Relaxed structures from a DFT study of N on O's site next to a vacancy of In in InGaZnO4 (P2/m); Ga and Zn ordered in rows, on the In site with 6 O at a mean 2.19 Å and the O site with 1 Ga and 3 In at a mean 2.15 Å

They can include metastable forms, forms that only their symmetry keeps from distorting, and reference structures, such as a clean host or a free molecule. Many lattices were held, and may come from another functional. Learned potentials proposed many of the starting structures, and made any amorphous part.

A supercell with the defect (24 Ga, 23 In, 1 N, 95 O and 24 Zn atoms, net moment 2 μB), relaxed in HSE06:
167
Lattice="-6.6269 -7.6318 8.5523 -6.6422 7.5823 -8.6074 -3.3892 -9.5682 -8.6349" pbc="T T T"
O -10.012 -1.905 -14.957
O -8.313 -2.591 -12.947
O -10.172 -5.811 -12.653
O -8.285 2.879 -12.657
O -11.55 -2.99 -12.598
In -9.942 -1.85 -11.901
In -11.778 -4.959 -11.739
In -8.332 0.961 -11.682
O -8.154 -4.232 -10.88
O -11.783 -6.845 -10.695
O -8.377 -0.979 -10.713
N -7.006 -3.884 -10.619
O -6.7 1.862 -10.487
O -8.387 -7.025 -10.419
O -11.469 -4.735 -8.883
Zn -13.267 -3.901 -8.772
Zn -11.662 -6.707 -8.737
Zn -5.057 -6.703 -8.686
Ga -11.628 -1.074 -8.68
Zn -8.33 -1.015 -8.733
Ga -13.338 -9.58 -8.63
Ga -8.382 -6.794 -8.597
Ga -5.044 -1.018 -8.587
Zn -6.705 -3.874 -8.509
O -10.013 -2.092 -8.549
Ga -6.697 1.858 -8.534
O -13.389 -7.684 -8.433
O -6.733 3.744 -8.415
O -6.731 -7.73 -8.304
O -8.418 -4.883 -8.303
O -4.988 -4.76 -8.302
Ga -9.992 -3.914 -8.276
O -6.646 -1.934 -8.292
O -8.292 0.9 -8.278
O -10.016 -7.663 -8.211
O -13.322 -9.577 -6.538
O -15.024 -6.728 -6.504
O -11.637 -1.086 -6.494
O -6.706 1.853 -6.453
O -8.395 -6.762 -6.393
O -11.603 -6.583 -6.393
O -13.175 -3.88 -6.424
O -10.118 -3.916 -6.371
O -3.393 -3.866 -6.438
O -5.056 -1.026 -6.445
O -9.924 1.873 -6.352
O -8.354 4.687 -6.429
O -6.727 -9.634 -6.337
O -9.959 -9.549 -6.298
O -4.979 -6.637 -6.339
O -6.621 -3.819 -6.322
O -8.282 -0.992 -6.338
O -4.915 4.791 -6.333
Ga -14.963 -10.499 -6.23
Ga -3.362 -7.601 -6.191
Zn -11.662 -10.539 -6.113
Ga -8.344 -10.52 -6.146
Ga -10.012 -7.661 -6.144
Zn -6.671 -7.687 -6.072
Zn -13.318 -7.644 -6.134
Ga -4.985 -4.778 -6.101
Ga -6.656 -1.924 -6.097
Ga -8.303 0.912 -6.125
Zn -5.026 -10.54 -6.047
Zn -8.306 -4.86 -5.973
Zn -3.337 -1.928 -6.047
Zn -4.999 0.924 -6.043
Ga -11.68 -4.821 -5.859
Zn -9.967 -1.924 -5.939
Zn -6.618 3.804 -5.916
O -6.784 -13.426 -4.252
O -8.375 -10.543 -4.203
O -10.043 -7.654 -4.193
O -3.369 -7.524 -4.242
O -5.018 -4.764 -4.174
O -13.273 -1.994 -4.219
O -6.664 -1.943 -4.179
O -8.333 0.873 -4.207
O -9.991 -13.414 -4.146
O -11.692 -10.55 -4.095
O -6.643 -7.651 -4.068
O -13.253 -7.551 -4.139
O -3.329 -1.904 -4.068
O -11.631 0.868 -4.095
O -4.979 0.938 -4.086
O -11.648 -4.791 -4.033
O -8.325 -4.779 -4.025
O -9.954 -1.97 -4.004
In -13.341 -9.497 -3.251
In -11.703 -12.501 -3.215
In -8.401 -12.454 -3.115
In -10.016 -9.592 -3.11
In -6.669 -9.583 -3.114
In -8.33 -6.727 -3.072
In -5.015 -6.675 -3.059
In -4.992 -0.942 -3.056
In -1.689 -0.945 -3.069
In -9.99 1.818 -3.105
In -11.646 -6.724 -2.971
In -13.32 -3.833 -2.959
In -6.655 -3.828 -3.033
In -3.35 -3.8 -3.047
In -11.642 -1.01 -3.037
In -8.303 -0.97 -3.037
In -6.611 1.937 -3.03
In -3.394 1.971 -3.041
In -9.957 -3.844 -2.917
O -6.742 -11.504 -2.156
O -11.706 -14.352 -2.101
O -8.355 -8.655 -2.103
O -3.368 -5.72 -2.061
O -6.671 -0.037 -2.062
O -8.385 -14.354 -1.999
O -10.073 -11.507 -2.012
O -11.688 -8.667 -1.989
O -4.954 -8.629 -2.011
O -9.977 -5.797 -2.024
O -6.657 -5.752 -1.951
O -11.659 -2.891 -2.003
O -5.016 -2.863 -2.044
O -8.281 -2.881 -1.916
O -1.71 -2.832 -1.902
O -9.982 -0.047 -1.933
O -3.313 -0.01 -1.941
Ga -8.36 -14.317 -0.07
Ga -10.013 -11.487 -0.073
Zn -8.31 -8.639 -0.116
Zn -3.342 -5.745 -0.071
Zn -4.991 -2.857 -0.056
Zn -6.633 -0.002 -0.093
Zn -9.965 -5.777 -0.028
Ga -6.656 -5.781 -0.006
Zn -11.633 -2.888 -0.002
Ga -8.301 -2.892 0.03
Ga -3.326 -0.012 -0.029
Zn -0.028 0.018 -0.036
O -8.38 -12.427 0.123
O -10.047 -9.61 0.143
O -11.713 -6.772 0.134
Ga -1.694 -2.865 0.055
O -5.044 -6.778 0.16
O -6.689 -3.894 0.189
O -8.336 -0.999 0.174
O -1.738 -0.982 0.241
O -9.961 -15.232 0.259
O -6.589 -9.557 0.254
O -8.244 -6.716 0.278
O -9.908 -3.818 0.269
O -3.292 -3.805 0.321
O -11.572 -0.917 0.317
O -4.923 -0.904 0.342
O -6.678 -5.795 2.128
O -8.319 -2.896 2.103
O -8.223 -8.604 2.234
O -9.903 -5.746 2.167
O -4.927 -2.831 2.249
Ga -6.61 -9.561 2.444
Ga -8.287 -6.706 2.448
Ga -3.32 -3.822 2.449
Zn -8.311 -12.393 2.515
Zn -4.981 -6.717 2.527
Ga -9.928 -3.836 2.464
Zn -6.628 -3.849 2.509
O -9.757 -3.943 4.304
O -8.308 -6.706 4.374
In -6.667 -5.746 5.509
O -6.681 -7.651 6.531
